Relaxed structures: P213 RhSi(110) on Fddd Sc2Te3(001)

3 cells of RhSi(110) on 2 of Sc2Te3(001), with [1-11] along [100]; the film is strained by +2.0% and +2.0% in the plane and −0.9% along its normal. The learned potential PET-MAD placed the film on the substrate, for up to three pairs of terminations. DFT then relaxed up to 6 Å on each side of the interface, with the rest of the substrate held and the rest of the film rigid, and the same atoms of each slab alone.

The interface (48 Rh, 32 Sc, 48 Si and 48 Te atoms), relaxed in r2SCAN+rVV10:
176
Lattice="-4.7678 6.7459 0 -9.5447 -6.7459 0 0 0 50.4" pbc="T T F"
Te -9.681 -1.777 6.817
Te -2.524 -1.777 6.817
Te -11.783 1.778 6.822
Te -4.627 1.778 6.822
Sc -11.927 -3.367 7.367
Sc -4.771 -3.367 7.367
Sc -8.351 -3.371 8.865
Sc -10.735 0.004 8.864
Sc -3.579 0.004 8.864
Sc -5.963 3.374 8.865
Te -13.184 -1.579 9.072
Te -6.028 -1.579 9.072
Te -8.289 1.582 9.072
Te -1.132 1.582 9.072
Te -7.147 -5.038 10.988
Te -9.549 -1.707 10.989
Te -4.759 1.708 10.988
Te -7.16 5.039 10.989
Sc -11.928 -3.37 11.058
Sc -4.771 -3.37 11.058
Sc -8.351 -3.373 13.095
Te -5.963 -1.687 13.066
Te -8.349 1.687 13.066
Te -1.193 1.687 13.066
Sc -5.962 3.373 13.095
Te -3.575 5.059 13.066
Sc -4.772 -3.373 15.114
Te -9.56 -1.661 15.123
Te -2.404 -1.661 15.123
Sc -7.156 0 15.133
Sc 0 0 15.133
Te -11.909 1.661 15.123
Te -4.752 1.661 15.123
Sc -2.384 3.373 15.114
Sc -8.351 -3.373 17.152
Te -5.965 -1.685 17.181
Te -8.348 1.685 17.181
Te -1.192 1.685 17.181
Sc -5.962 3.373 17.152
Te -3.576 5.061 17.181
Te -7.159 -5.058 19.247
Te -9.542 -1.688 19.247
Te -4.771 1.688 19.247
Te -7.154 5.058 19.247
Sc -7.156 0 19.276
Sc 0 0 19.276
Sc -8.351 -3.373 21.295
Te -5.947 -1.711 21.305
Sc -10.734 0 21.314
Sc -3.578 0 21.314
Te -8.366 1.711 21.305
Te -1.21 1.712 21.305
Sc -5.962 3.373 21.295
Te -3.558 5.034 21.305
Sc -7.156 0 23.333
Sc 0 0 23.333
Te -9.543 -1.686 23.362
Te -2.387 -1.686 23.362
Te -11.925 1.686 23.362
Te -4.769 1.686 23.362
Te -8.407 1.745 25.323
Te -10.746 -5.021 25.352
Te -13.129 -1.663 25.439
Te -5.974 -1.681 25.389
Sc -3.58 -0.001 25.429
Sc -10.757 0.007 25.473
Sc -7.191 0.1 27.304
Sc -9.585 -6.647 27.434
Sc -11.884 -3.429 27.409
Sc -4.809 -3.392 27.414
Te -7.12 4.987 27.412
Te -7.175 -5.025 27.544
Te -4.737 1.685 27.499
Te -9.567 -1.625 27.565
Te -13.112 -1.674 29.336
Te -6.184 -1.681 29.4
Sc -3.406 -0.046 29.429
Te -8.197 1.811 29.362
Te -10.725 -5.003 29.551
Sc -10.677 0.135 29.691
Si -9.67 -1.889 31.33
Si -5.151 4.73 31.419
Si -4.755 -1.9 31.46
Rh -12.145 -1.169 31.827
Rh -2.562 -1.256 31.941
Rh -7.421 -1.228 31.891
Si -8.702 0.869 31.889
Si -4.025 0.86 31.988
Si -8.655 -5.864 32.093
Rh -1.529 1.434 32.413
Rh -11.031 1.377 32.497
Rh -6.334 1.396 32.583
Rh -8.775 -3.602 32.782
Rh -8.793 3.111 32.829
Rh -4.057 3.149 32.796
Si -11.245 -3.027 33.237
Si -6.451 -3.042 33.318
Si -6.46 3.663 33.395
Rh -9.726 -0.966 33.524
Rh -4.946 -0.928 33.548
Rh -4.949 5.872 33.508
Si -12.028 -0.257 34.075
Si -7.298 -0.261 34.062
Si -2.498 -0.155 34.067
Si -9.716 -5.263 34.459
Si -9.7 1.456 34.49
Si -4.902 1.461 34.486
Rh -2.565 2.145 35.037
Rh -7.36 -4.643 35.062
Si -8.808 -2.558 35.099
Si -4.041 -2.539 35.129
Rh -7.372 2.129 35.108
Si -4.03 4.215 35.075
Rh -11.171 -1.927 35.719
Rh -6.409 -1.921 35.725
Rh -6.382 4.828 35.712
Rh -13.564 -0.238 36.074
Rh -8.785 -0.237 36.075
Rh -3.993 -0.231 36.084
Rh -9.739 -4.277 36.682
Si -11.203 0.383 36.682
Si -6.432 0.383 36.682
Si -1.661 0.383 36.682
Rh -9.736 2.469 36.682
Rh -4.965 2.469 36.682
Si -7.312 -3.601 37.288
Si -7.309 3.145 37.288
Si -2.538 3.145 37.288
Si -9.696 -1.921 37.728
Si -4.925 -1.921 37.728
Si -4.922 4.824 37.728
Si -8.82 -5.904 38.333
Rh -12.123 -1.242 38.332
Rh -7.353 -1.242 38.332
Rh -2.582 -1.242 38.332
Si -8.817 0.842 38.333
Si -4.046 0.842 38.333
Rh -11.166 1.458 38.918
Rh -6.395 1.458 38.918
Rh -1.624 1.458 38.918
Rh -8.788 -3.607 39.279
Rh -8.785 3.139 39.279
Rh -4.014 3.139 39.279
Si -11.193 -2.963 39.928
Si -6.422 -2.963 39.928
Rh -9.754 -0.917 39.915
Rh -4.983 -0.917 39.915
Si -6.419 3.782 39.928
Rh -4.98 5.829 39.915
Si -12.054 -0.245 40.53
Si -7.283 -0.245 40.53
Si -2.512 -0.245 40.53
Si -9.652 -5.272 40.941
Si -9.649 1.474 40.941
Si -4.878 1.474 40.941
Rh -7.321 -4.564 41.458
Rh -7.318 2.182 41.458
Rh -2.547 2.182 41.458
Si -8.832 -2.466 41.75
Si -4.061 -2.466 41.75
Si -4.058 4.279 41.75
Rh -11.164 -1.912 42.261
Rh -6.393 -1.912 42.261
Rh -6.39 4.834 42.261
Rh -13.445 -0.164 42.437
Rh -8.674 -0.164 42.437
Rh -3.903 -0.164 42.437
Si -11.096 0.386 42.994
Si -6.325 0.386 42.994
Si -1.554 0.386 42.994
Rh -9.763 -4.298 43.102
Rh -9.76 2.448 43.102
Rh -4.989 2.448 43.102
Si -7.367 -3.666 43.631
Si -7.363 3.08 43.631
Si -2.593 3.08 43.631

The strained slab of P213 RhSi(110) alone (48 Rh and 48 Si atoms), relaxed in r2SCAN+rVV10:
96
Lattice="-4.7678 6.7459 0 -9.5447 -6.7459 0 0 0 25.6" pbc="T T F"
Si -9.747 -1.848 6.65
Si -4.976 -1.848 6.65
Si -4.973 4.898 6.65
Rh -12.133 -1.242 7.188
Rh -7.362 -1.242 7.188
Rh -2.591 -1.242 7.188
Si -8.707 -5.908 7.276
Si -8.704 0.838 7.276
Si -3.933 0.838 7.276
Rh -11.066 1.367 7.867
Rh -6.296 1.367 7.867
Rh -1.525 1.367 7.867
Rh -8.776 -3.608 8.043
Rh -8.773 3.138 8.043
Rh -4.002 3.138 8.043
Si -11.228 -3.073 8.578
Si -6.457 -3.073 8.578
Si -6.454 3.673 8.578
Rh -9.723 -0.965 8.836
Rh -4.952 -0.965 8.836
Rh -4.949 5.781 8.836
Si -12.062 -0.255 9.348
Si -7.291 -0.255 9.348
Si -2.52 -0.255 9.348
Si -9.676 -5.273 9.772
Si -9.673 1.473 9.772
Si -4.902 1.473 9.772
Rh -7.376 -4.617 10.388
Si -8.807 -2.563 10.387
Si -4.037 -2.563 10.386
Rh -7.373 2.129 10.388
Rh -2.602 2.129 10.388
Si -4.033 4.182 10.387
Rh -11.172 -1.917 11.022
Rh -6.401 -1.916 11.022
Rh -6.398 4.829 11.022
Rh -13.557 -0.237 11.373
Rh -8.786 -0.238 11.373
Rh -4.015 -0.238 11.373
Rh -9.748 -4.278 11.978
Si -11.212 0.383 11.978
Si -6.441 0.382 11.978
Si -1.67 0.382 11.978
Rh -9.745 2.468 11.978
Rh -4.974 2.468 11.978
Si -7.321 -3.602 12.584
Si -7.318 3.144 12.584
Si -2.547 3.144 12.584
Si -9.705 -1.922 13.024
Si -4.934 -1.922 13.024
Si -4.931 4.824 13.024
Si -8.829 -5.904 13.629
Rh -12.133 -1.243 13.628
Rh -7.362 -1.243 13.628
Rh -2.591 -1.243 13.628
Si -8.826 0.841 13.629
Si -4.055 0.841 13.629
Rh -11.175 1.457 14.215
Rh -6.404 1.457 14.215
Rh -1.633 1.457 14.215
Rh -8.797 -3.608 14.576
Rh -8.794 3.138 14.576
Rh -4.024 3.138 14.576
Si -11.202 -2.964 15.225
Si -6.431 -2.964 15.225
Rh -9.763 -0.918 15.211
Rh -4.992 -0.918 15.211
Si -6.428 3.781 15.225
Rh -4.989 5.828 15.211
Si -12.063 -0.246 15.826
Si -7.292 -0.246 15.826
Si -2.521 -0.246 15.826
Si -9.661 -5.273 16.238
Si -9.658 1.473 16.238
Si -4.887 1.473 16.238
Rh -7.33 -4.565 16.754
Rh -7.327 2.181 16.754
Rh -2.556 2.181 16.754
Si -8.841 -2.467 17.047
Si -4.07 -2.467 17.047
Si -4.067 4.279 17.047
Rh -11.173 -1.913 17.557
Rh -6.403 -1.913 17.557
Rh -6.399 4.833 17.557
Rh -13.454 -0.165 17.733
Rh -8.683 -0.165 17.733
Rh -3.912 -0.165 17.733
Si -11.105 0.385 18.291
Si -6.334 0.385 18.291
Si -1.563 0.385 18.291
Rh -9.773 -4.299 18.398
Rh -9.77 2.447 18.398
Rh -4.999 2.447 18.398
Si -7.376 -3.666 18.927
Si -7.373 3.079 18.927
Si -2.602 3.079 18.927
